Relaxed crystal structures

Co7NiGe16 (Fm-3m), relaxed in r2SCAN:
{"group": "Fm-3m", "cell": {"a": 11.213}, "sites": [["Co", "4a", 0, 0, 0], ["Co", "24d", 0, 0.25, 0.25], ["Ni", "4b", 0.5, 0.5, 0.5], ["Ge", "32f", 0.1248, 0.1248, 0.1248], ["Ge", "32f", 0.3739, 0.3739, 0.3739]]}

NiCoTe4 (P2/m), relaxed in r2SCAN:
{"group": "P2/m", "cell": {"a": 5.387, "b": 3.96, "c": 6.389, "beta": 89.93}, "sites": [["Co", "1a", 0, 0, 0], ["Ni", "1h", 0.5, 0.5, 0.5], ["Te", "2m", 0.2173, 0, 0.3656], ["Te", "2n", 0.7188, 0.5, 0.1334]]}

Co3NiAs12 (R-3), relaxed in r2SCAN:
{"group": "R-3", "cell": {"a": 11.657, "c": 7.119}, "sites": [["Ni", "3b", 0, 0, 0.5], ["Co", "9d", 0.5, 0, 0.5], ["As", "18f", 0.1668, 0.9863, 0.3279], ["As", "18f", 0.0635, 0.7857, 0.1274]]}

NiCo3Te8 (P2/m), relaxed in r2SCAN:
{"group": "P2/m", "cell": {"a": 5.36, "b": 7.909, "c": 6.399, "beta": 90.15}, "sites": [["Co", "2i", 0, 0.2513, 0], ["Ni", "1g", 0.5, 0, 0.5], ["Co", "1h", 0.5, 0.5, 0.5], ["Te", "4o", 0.2165, 0.2543, 0.3658], ["Te", "2m", 0.7202, 0, 0.1304], ["Te", "2n", 0.7185, 0.5, 0.1337]]}

NiCo2Te6 (C2/m), relaxed in r2SCAN:
{"group": "C2/m", "cell": {"a": 19.443, "b": 3.867, "c": 5.361, "beta": 89.63}, "sites": [["Ni", "2a", 0, 0, 0], ["Co", "4i", 0.6595, 0, 0.4863], ["Te", "4i", 0.12, 0, 0.2161], ["Te", "4i", 0.7839, 0, 0.2728], ["Te", "4i", 0.4537, 0, 0.2844]]}

NiCoTe4 (P2/m), relaxed in r2SCAN:
{"group": "P2/m", "cell": {"a": 13.129, "b": 3.868, "c": 5.393, "beta": 88.7}, "sites": [["Co", "1a", 0, 0, 0], ["Co", "1g", 0.5, 0, 0.5], ["Ni", "2n", 0.2386, 0.5, 0.4742], ["Te", "2m", 0.1768, 0, 0.2032], ["Te", "2n", 0.9339, 0.5, 0.2803], ["Te", "2n", 0.4259, 0.5, 0.2515], ["Te", "2m", 0.6767, 0, 0.2914]]}

Ni2Co3Te8 (P-3m1), relaxed in r2SCAN:
{"group": "P-3m1", "cell": {"a": 7.686, "c": 5.406}, "sites": [["Ni", "1a", 0, 0, 0], ["Ni", "1b", 0, 0, 0.5], ["Co", "3e", 0.5, 0, 0], ["Te", "6i", 0.1703, 0.8297, 0.2385], ["Te", "2d", "1/3", "2/3", 0.7616]]}

NiCo3Te8 (P2/m), relaxed in r2SCAN:
{"group": "P2/m", "cell": {"a": 12.962, "b": 3.853, "c": 5.438, "beta": 88.4}, "sites": [["Ni", "1a", 0, 0, 0], ["Co", "1g", 0.5, 0, 0.5], ["Co", "2n", 0.2366, 0.5, 0.4744], ["Te", "2m", 0.1797, 0, 0.2058], ["Te", "2n", 0.9325, 0.5, 0.2876], ["Te", "2n", 0.4211, 0.5, 0.2609], ["Te", "2m", 0.6795, 0, 0.2919]]}

Ni3Co5Te16 (P2/m), relaxed in r2SCAN:
{"group": "P2/m", "cell": {"a": 13.04, "b": 7.723, "c": 5.413, "beta": 88.62}, "sites": [["Ni", "1a", 0, 0, 0], ["Ni", "1b", 0, 0.5, 0], ["Ni", "1g", 0.5, 0, 0.5], ["Co", "1h", 0.5, 0.5, 0.5], ["Co", "4o", 0.2379, 0.2492, 0.4811], ["Te", "2m", 0.1792, 0, 0.207], ["Te", "2n", 0.1801, 0.5, 0.2141], ["Te", "4o", 0.9322, 0.2501, 0.2875], ["Te", "4o", 0.4187, 0.2513, 0.2668], ["Te", "2m", 0.6827, 0, 0.2769], ["Te", "2n", 0.6792, 0.5, 0.2816]]}

NiCo4Te10 (C2/m), relaxed in r2SCAN:
{"group": "C2/m", "cell": {"a": 32.527, "b": 3.824, "c": 5.457, "beta": 88.56}, "sites": [["Ni", "2a", 0, 0, 0], ["Co", "4i", 0.5946, 0, 0.4757], ["Co", "4i", 0.1992, 0, 0.4992], ["Te", "4i", 0.4729, 0, 0.2876], ["Te", "4i", 0.0716, 0, 0.2072], ["Te", "4i", 0.6672, 0, 0.2591], ["Te", "4i", 0.2682, 0, 0.2659], ["Te", "4i", 0.8716, 0, 0.2887]]}

NiCo4Te10 (C2/m), relaxed in PBEsol:
{"group": "C2/m", "cell": {"a": 32.133, "b": 3.793, "c": 5.296, "beta": 89.31}, "sites": [["Ni", "2a", 0, 0, 0], ["Co", "4i", 0.5952, 0, 0.4853], ["Co", "4i", 0.1997, 0, 0.5013], ["Te", "4i", 0.4722, 0, 0.2818], ["Te", "4i", 0.0717, 0, 0.2155], ["Te", "4i", 0.667, 0, 0.2578], ["Te", "4i", 0.2676, 0, 0.2565], ["Te", "4i", 0.8702, 0, 0.2738]]}

NiCo4Te10 (C2/m), relaxed in r2SCAN:
{"group": "C2/m", "cell": {"a": 32.8, "b": 3.781, "c": 5.651, "beta": 90.48}, "sites": [["Ni", "2a", 0, 0, 0], ["Co", "4i", 0.6004, 0, 0.0018], ["Co", "4i", 0.2004, 0, -0.0014], ["Te", "4i", 0.0684, 0, 0.2344], ["Te", "4i", 0.2667, 0, 0.2335], ["Te", "4i", 0.4659, 0, 0.2282], ["Te", "4i", 0.6675, 0, 0.2307], ["Te", "4i", 0.8666, 0, 0.2328]]}

NiCo4Te10 (Pnnm), relaxed in r2SCAN:
{"group": "Pnnm", "cell": {"a": 5.354, "b": 6.429, "c": 19.774}, "sites": [["Ni", "2a", 0, 0, 0], ["Co", "4e", 0, 0, 0.1998], ["Co", "4e", 0, 0, 0.4], ["Te", "4g", 0.2185, 0.3703, 0], ["Te", "8h", 0.2174, 0.3666, 0.2003], ["Te", "8h", 0.2149, 0.3655, 0.3984]]}
